Relaxed structures from a DFT study of these cases:
- methoxo(methyl)bis(methylcyclopentadienyl)hafnium adsorbed on a full inhibitor layer of (dimethylamino)trimethylsilane (bound by SiMe3(NMe2) → SiC5H14N* + ½ H2; 1.9 per nm²) on bare Ru(0001)
- the reaction Hf(MeCp)2Me(OMe) → C14H19HfO* + H* (by C-H scission; Hf(MeCp)2Me(OMe) = methoxo(methyl)bis(methylcyclopentadienyl)hafnium) at a full inhibitor layer of (dimethylamino)trimethylsilane (bound by SiMe3(NMe2) → SiC5H14N* + ½ H2; 1.9 per nm²) on bare Ru(0001)
- the reaction Hf(MeCp)2Me(OMe) → Hf(MeCp)2(OMe)* + Me* (Hf(MeCp)2Me(OMe) = methoxo(methyl)bis(methylcyclopentadienyl)hafnium) at a full inhibitor layer of (dimethylamino)trimethylsilane (bound by SiMe3(NMe2) → SiC5H14N* + ½ H2; 1.9 per nm²) on bare Ru(0001)
- the reaction [C5H14NSi]* + Hf(MeCp)2Me(OMe) → Me* + [C5H14NSi]Hf(MeCp)2(OMe)* (Hf(MeCp)2Me(OMe) = methoxo(methyl)bis(methylcyclopentadienyl)hafnium) at a full inhibitor layer of (dimethylamino)trimethylsilane (bound by SiMe3(NMe2) → SiC5H14N* + ½ H2; 1.9 per nm²) on bare Ru(0001)
- methoxo(methyl)bis(methylcyclopentadienyl)hafnium adsorbed on a full inhibitor layer of (dimethylamino)trimethylsilane (bound by SiMe3(NMe2) → SiC5H14N* + ½ H2; 1.9 per nm²), less one molecule per cell, on bare Ru(0001)
- the reaction Hf(MeCp)2Me(OMe) → C14H19HfO* + H* (by C-H scission; Hf(MeCp)2Me(OMe) = methoxo(methyl)bis(methylcyclopentadienyl)hafnium) at a full inhibitor layer of (dimethylamino)trimethylsilane (bound by SiMe3(NMe2) → SiC5H14N* + ½ H2; 1.9 per nm²), less one molecule per cell, on bare Ru(0001)

They can include metastable forms and reference structures, such as a clean host or a free molecule. Learned potentials proposed many of the starting structures, and made any amorphous part.

A slab (C24H48HfN2ORu100Si2), relaxed in r2SCAN+rVV10 with the first 50 atoms held:
178
Lattice="13.485 0 0 -6.7425 11.6784 0 0 0 27.5" pbc="T T F"
Ru 0 1.557 6
Ru 2.697 1.557 6
Ru 5.394 1.557 6
Ru 8.091 1.557 6
Ru 10.788 1.557 6
Ru -1.349 3.893 6
Ru 1.348 3.893 6
Ru 4.045 3.893 6
Ru 6.742 3.893 6
Ru 9.439 3.893 6
Ru -2.697 6.229 6
Ru 0 6.229 6
Ru 2.697 6.229 6
Ru 5.394 6.229 6
Ru 8.091 6.229 6
Ru -4.046 8.564 6
Ru -1.349 8.564 6
Ru 1.348 8.564 6
Ru 4.045 8.564 6
Ru 6.742 8.564 6
Ru -5.394 10.9 6
Ru -2.697 10.9 6
Ru 0 10.9 6
Ru 2.697 10.9 6
Ru 5.394 10.9 6
Ru 1.348 0.779 8.126
Ru 4.045 0.779 8.126
Ru 6.742 0.779 8.126
Ru 9.439 0.779 8.126
Ru 12.136 0.779 8.126
Ru 0 3.114 8.126
Ru 2.697 3.114 8.126
Ru 5.394 3.114 8.126
Ru 8.091 3.114 8.126
Ru 10.788 3.114 8.126
Ru -1.349 5.45 8.126
Ru 1.348 5.45 8.126
Ru 4.045 5.45 8.126
Ru 6.742 5.45 8.126
Ru 9.439 5.45 8.126
Ru -2.697 7.786 8.126
Ru 0 7.786 8.126
Ru 2.697 7.786 8.126
Ru 5.394 7.786 8.126
Ru 8.091 7.786 8.126
Ru -4.046 10.121 8.126
Ru -1.349 10.121 8.126
Ru 1.348 10.121 8.126
Ru 4.045 10.121 8.126
Ru 6.742 10.121 8.126
Ru 0.006 1.568 10.25
Ru 2.694 1.563 10.235
Ru 10.779 1.561 10.243
Ru 6.738 3.902 10.207
Ru -2.696 6.23 10.245
Ru -0.002 6.225 10.248
Ru 2.69 6.228 10.249
Ru 5.401 6.228 10.241
Ru -1.354 8.56 10.222
Ru 4.048 8.569 10.244
Ru 5.387 10.892 10.247
Ru 5.395 1.573 10.254
Ru 8.093 1.557 10.256
Ru -1.338 3.884 10.259
Ru 1.347 3.878 10.254
Ru 4.049 3.887 10.256
Ru 9.436 3.89 10.266
Ru 8.088 6.229 10.257
Ru -4.056 8.559 10.263
Ru 1.339 8.574 10.263
Ru 6.744 8.552 10.271
Ru -5.387 10.904 10.25
Ru -2.696 10.882 10.263
Ru 0.003 10.882 10.251
Ru 2.691 10.894 10.252
Ru 1.31 0.76 12.334
Ru 4.021 0.776 12.289
Ru 6.718 0.756 12.292
Ru 9.458 0.797 12.287
Ru 12.124 0.761 12.298
Ru 2.723 3.113 12.288
Ru 5.384 3.142 12.348
Ru 8.093 3.108 12.328
Ru 10.77 3.116 12.287
Ru 1.363 5.447 12.304
Ru 4.012 5.443 12.276
Ru -1.376 5.464 12.291
Ru 9.489 5.456 12.293
Ru -2.679 7.783 12.288
Ru -0.036 7.769 12.311
Ru 2.712 7.774 12.293
Ru 5.376 7.771 12.304
Ru -4.028 10.104 12.296
Ru 4.038 10.097 12.28
Ru 6.733 10.131 12.297
Ru -1.356 10.159 12.348
Ru 0.018 3.147 12.401
Ru 6.74 5.462 12.394
Ru 8.08 7.77 12.392
Ru 1.394 10.12 12.409
H 1.329 6.996 13.345
C 6.763 4.084 13.93
C 0.05 0.242 14.022
C -1.136 11.408 14.095
H 12.408 0.51 14.159
H 6.339 0.62 14.185
H 7.645 3.403 14.194
H 5.845 3.534 14.316
H 6.83 10.887 14.434
H 4.681 0.154 14.528
H 4.443 7.49 14.452
O 7.904 7.866 14.566
H -4.857 9.796 14.628
H 9.615 3.993 14.671
H 8.461 0.685 14.774
N 0.13 3.095 14.764
H -0.779 7.858 14.835
N 1.451 10.247 14.771
H 3.21 11.409 14.78
H 11.542 2.672 14.919
H 2.048 3.997 14.913
H -1.521 4.388 14.861
H 3.13 1.887 14.953
H 4.298 4.881 14.981
H 0.683 5.12 14.958
H 3.21 9.137 15.007
H -3.125 6.494 15.085
H 1.738 8.164 15.083
H -3.723 8.553 15.163
C -4.778 8.843 15.181
C 2.188 11.461 15.177
Si 0.679 1.451 15.298
C -1.22 3.417 15.265
C 1.036 4.139 15.293
Hf 7.234 6.008 15.307
C 4.859 7.002 15.331
Si -0.273 10.291 15.319
C 2.18 9.114 15.372
C 9.333 4.592 15.528
C 4.757 5.624 15.622
H 5.935 9.577 15.589
C 2.496 1.439 15.723
C -0.86 8.557 15.674
H 2.806 0.394 15.835
C 9.735 5.919 15.756
H 7.434 2.403 15.983
H -1.914 8.602 15.96
H -5.093 9.022 16.215
H 2.242 11.539 16.273
H -1.246 3.472 16.362
H 1.049 4.13 16.394
C 5.513 7.65 16.403
H -0.31 8.155 16.531
H 2.196 9.196 16.47
C 8.5 4.174 16.604
C 5.696 9.119 16.55
H 2.669 1.946 16.678
H 12.225 0.915 16.816
C -0.183 1.058 16.927
C 7.96 2.806 16.852
C 5.381 5.398 16.867
H 4.771 9.582 16.909
H 6.654 0.502 16.978
C 9.131 6.355 16.96
C -0.343 11.122 17.009
H 8.769 2.111 17.091
H 0.235 0.124 17.315
C 5.845 6.655 17.344
H 6.48 9.364 17.268
H 5.477 4.446 17.367
H 9.242 7.324 17.422
H -1.368 11.044 17.385
C 8.406 5.263 17.489
H -0.015 1.828 17.685
H 7.268 2.806 17.696
H 0.305 10.632 17.742
H 6.338 6.843 18.286
H 7.863 5.251 18.421

A slab (C10H28N2Ru100Si2), relaxed in r2SCAN+rVV10 with the first 50 atoms held:
142
Lattice="13.485 0 0 -6.7425 11.6784 0 0 0 25" pbc="T T F"
Ru 0 1.557 6
Ru 2.697 1.557 6
Ru 5.394 1.557 6
Ru 8.091 1.557 6
Ru 10.788 1.557 6
Ru -1.349 3.893 6
Ru 1.348 3.893 6
Ru 4.045 3.893 6
Ru 6.742 3.893 6
Ru 9.439 3.893 6
Ru -2.697 6.229 6
Ru 0 6.229 6
Ru 2.697 6.229 6
Ru 5.394 6.229 6
Ru 8.091 6.229 6
Ru -4.046 8.564 6
Ru -1.349 8.564 6
Ru 1.348 8.564 6
Ru 4.045 8.564 6
Ru 6.742 8.564 6
Ru -5.394 10.9 6
Ru -2.697 10.9 6
Ru 0 10.9 6
Ru 2.697 10.9 6
Ru 5.394 10.9 6
Ru 1.348 0.779 8.126
Ru 4.045 0.779 8.126
Ru 6.742 0.779 8.126
Ru 9.439 0.779 8.126
Ru 12.136 0.779 8.126
Ru 0 3.114 8.126
Ru 2.697 3.114 8.126
Ru 5.394 3.114 8.126
Ru 8.091 3.114 8.126
Ru 10.788 3.114 8.126
Ru -1.349 5.45 8.126
Ru 1.348 5.45 8.126
Ru 4.045 5.45 8.126
Ru 6.742 5.45 8.126
Ru 9.439 5.45 8.126
Ru -2.697 7.786 8.126
Ru 0 7.786 8.126
Ru 2.697 7.786 8.126
Ru 5.394 7.786 8.126
Ru 8.091 7.786 8.126
Ru -4.046 10.121 8.126
Ru -1.349 10.121 8.126
Ru 1.348 10.121 8.126
Ru 4.045 10.121 8.126
Ru 6.742 10.121 8.126
Ru 2.695 1.565 10.24
Ru 5.396 1.568 10.246
Ru 8.094 1.559 10.246
Ru 6.741 3.893 10.247
Ru -0.002 6.226 10.248
Ru -1.346 8.559 10.226
Ru 4.046 8.566 10.249
Ru -2.697 10.888 10.249
Ru 0.008 10.888 10.25
Ru 5.386 10.891 10.246
Ru 0.005 1.568 10.252
Ru 10.776 1.561 10.252
Ru -1.341 3.887 10.259
Ru 1.348 3.887 10.263
Ru 4.045 3.894 10.256
Ru 9.437 3.897 10.261
Ru -2.699 6.226 10.253
Ru 2.696 6.228 10.258
Ru 5.394 6.231 10.251
Ru 8.092 6.231 10.251
Ru -4.05 8.565 10.251
Ru 1.341 8.571 10.26
Ru 6.741 8.558 10.259
Ru -5.385 10.908 10.257
Ru 2.688 10.895 10.257
Ru 12.125 0.749 12.294
Ru 1.3 0.761 12.336
Ru 4.038 0.769 12.299
Ru 6.72 0.798 12.3
Ru 9.442 0.802 12.295
Ru 2.723 3.12 12.295
Ru 8.098 3.127 12.304
Ru 10.749 3.124 12.297
Ru 5.383 3.153 12.301
Ru 4.047 5.449 12.306
Ru 6.743 5.442 12.305
Ru -1.361 5.48 12.291
Ru 1.354 5.47 12.295
Ru 9.439 5.457 12.304
Ru -2.704 7.786 12.298
Ru -0.02 7.761 12.289
Ru 2.711 7.767 12.294
Ru 5.389 7.777 12.307
Ru 8.098 7.781 12.305
Ru -4.043 10.081 12.301
Ru 4.043 10.092 12.287
Ru 6.76 10.111 12.319
Ru -1.355 10.166 12.331
Ru 0.011 3.145 12.407
Ru 1.375 10.094 12.412
C 0.049 0.229 14.035
C -1.174 11.51 14.028
H 12.395 0.451 14.155
H 6.338 0.69 14.17
H 4.65 0.28 14.466
H 6.867 10.883 14.472
N 0.001 3.113 14.725
N 1.328 10.098 14.73
H 11.425 2.585 14.838
H -1.729 4.325 14.814
H -1.089 7.945 14.836
H 3.218 11.025 14.841
H 8.599 0.48 14.877
H 3.053 2.032 14.931
H 0.462 5.165 14.9
H 1.292 7.981 14.92
H 2.905 8.709 14.949
H 1.875 4.099 14.951
C -1.38 3.362 15.202
C 2.206 11.182 15.228
Si 0.619 1.492 15.289
C 0.84 4.205 15.274
C 1.868 8.833 15.281
Si -0.401 10.336 15.265
C -1.238 8.707 15.606
C 2.435 1.561 15.699
H -2.317 8.882 15.658
H 2.78 0.527 15.809
H -1.421 3.39 16.298
H 2.245 11.186 16.325
H 0.796 4.22 16.373
H 1.854 8.847 16.381
H -0.912 8.307 16.572
H 2.596 2.073 16.652
H 6.764 0.567 16.848
H 12.18 0.919 16.806
C -0.231 1.086 16.915
C -0.371 11.229 16.919
H 0.207 0.162 17.305
H -1.4 11.3 17.284
H -0.082 1.859 17.674
H 0.204 10.69 17.678
